Relaxed surfaces of TaNb4S4 (Pm)

Miller indices refer to the conventional cell with roughly a = 5.7 Å, b = 3.3 Å, c = 15.7 Å, beta = 96.9°. A slab's termination, or an adsorbate's site, needn't be the most stable one. Unless it was free, the lattice is the bulk crystal's, which may come from another functional.

A (10-2) slab with H added as an adsorbate (1 H, 32 Nb, 32 S and 8 Ta atoms), relaxed in RPBE with the first 44 atoms held:
73
Lattice="6.5362 0 0 0 18.5201 0 0 0 24.2251" pbc="T T F"
S 0 6.069 6.635
S 3.268 6.069 6.635
Nb 0 8.49 6.625
Nb 3.268 8.49 6.625
S 0 2.318 6.697
S 3.268 2.318 6.697
Nb 1.634 4.141 7.111
Nb 4.902 4.141 7.111
S 1.634 9.929 7.73
S 4.902 9.929 7.73
Nb 0 18.496 7.788
Nb 3.268 18.496 7.788
S 0 16.038 7.951
S 3.268 16.038 7.951
Nb 0 11.768 8.118
Nb 3.268 11.768 8.118
Ta 1.634 14.135 8.333
Ta 4.902 14.135 8.333
Nb 1.634 7.211 8.413
Nb 4.902 7.211 8.413
S 1.634 0.946 9.227
S 4.902 0.946 9.227
Nb 0 2.894 9.302
Nb 3.268 2.894 9.302
S 1.634 4.836 9.378
S 4.902 4.836 9.378
Nb 1.634 17.071 9.989
Nb 4.902 17.071 9.989
S 0 8.23 10.334
S 3.268 8.23 10.334
Nb 1.634 10.11 10.408
Nb 4.902 10.11 10.408
Ta 0 12.72 10.617
Ta 3.268 12.72 10.617
S 1.634 14.601 10.685
S 4.902 14.601 10.685
Nb 0 5.779 11.04
Nb 3.268 5.779 11.04
S 0 18.006 11.647
S 3.268 18.006 11.647
Nb 1.634 1.433 11.724
Nb 4.902 1.433 11.724
S 0 3.376 11.798
S 3.268 3.376 11.798
Nb 0.001 15.655 12.517
Nb 3.267 15.655 12.517
S 1.634 6.812 12.688
S 4.902 6.821 12.692
Nb 0.002 8.706 12.767
Nb 3.268 8.706 12.766
Ta 1.634 11.311 12.997
Ta 4.901 11.321 12.976
S 0.002 13.199 13.105
S 3.265 13.2 13.105
Nb 1.637 4.437 13.407
Nb 4.899 4.438 13.406
Nb 3.27 0.09 13.925
Nb 6.534 0.09 13.925
S 1.634 1.901 14.311
S 4.902 1.904 14.309
S 1.634 16.599 14.333
S 4.902 16.6 14.335
Nb 1.633 14.133 14.603
Nb 4.902 14.136 14.594
Nb 1.634 7.277 15.036
Nb 4.9 7.313 15.035
S 3.27 5.346 15.25
Ta 3.288 9.848 15.22
Ta 6.515 9.849 15.222
S 6.535 5.347 15.252
S 1.633 11.697 15.565
S 4.901 11.67 15.565
H 1.635 8.943 16.036

A (10-2) slab with H added as an adsorbate (1 H, 32 Nb, 32 S and 8 Ta atoms), relaxed in RPBE with the first 44 atoms held:
73
Lattice="6.5362 0 0 0 18.5201 0 0 0 24.2251" pbc="T T F"
S 0 6.069 6.635
S 3.268 6.069 6.635
Nb 0 8.49 6.625
Nb 3.268 8.49 6.625
S 0 2.318 6.697
S 3.268 2.318 6.697
Nb 1.634 4.141 7.111
Nb 4.902 4.141 7.111
S 1.634 9.929 7.73
S 4.902 9.929 7.73
Nb 0 18.496 7.788
Nb 3.268 18.496 7.788
S 0 16.038 7.951
S 3.268 16.038 7.951
Nb 0 11.768 8.118
Nb 3.268 11.768 8.118
Ta 1.634 14.135 8.333
Ta 4.902 14.135 8.333
Nb 1.634 7.211 8.413
Nb 4.902 7.211 8.413
S 1.634 0.946 9.227
S 4.902 0.946 9.227
Nb 0 2.894 9.302
Nb 3.268 2.894 9.302
S 1.634 4.836 9.378
S 4.902 4.836 9.378
Nb 1.634 17.071 9.989
Nb 4.902 17.071 9.989
S 0 8.23 10.334
S 3.268 8.23 10.334
Nb 1.634 10.11 10.408
Nb 4.902 10.11 10.408
Ta 0 12.72 10.617
Ta 3.268 12.72 10.617
S 1.634 14.601 10.685
S 4.902 14.601 10.685
Nb 0 5.779 11.04
Nb 3.268 5.779 11.04
S 0 18.006 11.647
S 3.268 18.006 11.647
Nb 1.634 1.433 11.724
Nb 4.902 1.433 11.724
S 0 3.376 11.798
S 3.268 3.376 11.798
Nb 0 15.657 12.531
Nb 3.268 15.642 12.552
S 1.633 6.822 12.695
S 4.903 6.822 12.695
Nb 0 8.712 12.747
Nb 3.268 8.713 12.741
Ta 1.637 11.31 12.986
Ta 4.899 11.31 12.986
S 0 13.18 13.085
S 3.268 13.192 13.143
Nb 1.639 4.44 13.419
Nb 4.897 4.44 13.419
Nb 0 0.098 13.923
Nb 3.268 0.084 13.927
S 1.636 1.902 14.308
S 4.9 1.902 14.308
S 1.638 16.599 14.327
S 4.899 16.599 14.327
Nb 1.543 14.128 14.658
Nb 4.993 14.128 14.658
Nb 1.632 7.321 15.04
Nb 4.904 7.321 15.04
Ta 0 9.786 15.224
Ta 3.268 9.791 15.212
S 0 5.339 15.257
S 3.268 5.339 15.257
S 1.631 11.636 15.572
S 4.905 11.636 15.572
H 0 14.429 15.839

A (10-2) slab (32 Nb, 32 S and 8 Ta atoms), relaxed in RPBE with the first 44 atoms held:
72
Lattice="6.5362 0 0 0 18.5201 0 0 0 24.2251" pbc="T T F"
S 0 6.069 6.635
S 3.268 6.069 6.635
Nb 0 8.49 6.625
Nb 3.268 8.49 6.625
S 0 2.318 6.697
S 3.268 2.318 6.697
Nb 1.634 4.141 7.111
Nb 4.902 4.141 7.111
S 1.634 9.929 7.73
S 4.902 9.929 7.73
Nb 0 18.496 7.788
Nb 3.268 18.496 7.788
S 0 16.038 7.951
S 3.268 16.038 7.951
Nb 0 11.768 8.118
Nb 3.268 11.768 8.118
Ta 1.634 14.135 8.333
Ta 4.902 14.135 8.333
Nb 1.634 7.211 8.413
Nb 4.902 7.211 8.413
S 1.634 0.946 9.227
S 4.902 0.946 9.227
Nb 0 2.894 9.302
Nb 3.268 2.894 9.302
S 1.634 4.836 9.378
S 4.902 4.836 9.378
Nb 1.634 17.071 9.989
Nb 4.902 17.071 9.989
S 0 8.23 10.334
S 3.268 8.23 10.334
Nb 1.634 10.11 10.408
Nb 4.902 10.11 10.408
Ta 0 12.72 10.617
Ta 3.268 12.72 10.617
S 1.634 14.601 10.685
S 4.902 14.601 10.685
Nb 0 5.779 11.04
Nb 3.268 5.779 11.04
S 0 18.006 11.647
S 3.268 18.006 11.647
Nb 1.634 1.433 11.724
Nb 4.902 1.433 11.724
S 0 3.376 11.798
S 3.268 3.376 11.798
Nb 0 15.652 12.52
Nb 3.268 15.652 12.518
S 1.634 6.821 12.697
S 4.902 6.821 12.697
Nb 0 8.712 12.745
Nb 3.268 8.713 12.744
Ta 1.634 11.318 12.983
Ta 4.902 11.318 12.983
S 0 13.196 13.11
S 3.268 13.196 13.109
Nb 1.637 4.439 13.423
Nb 4.899 4.439 13.423
Nb 0 0.085 13.927
Nb 3.268 0.084 13.927
S 1.635 1.898 14.311
S 4.902 1.898 14.311
S 1.635 16.59 14.337
S 4.901 16.59 14.337
Nb 1.635 14.119 14.613
Nb 4.901 14.119 14.613
Nb 1.637 7.33 15.041
Nb 4.899 7.33 15.041
Ta 0 9.804 15.214
Ta 3.268 9.805 15.212
S 0 5.348 15.26
S 3.268 5.347 15.26
S 1.634 11.659 15.576
S 4.902 11.659 15.576
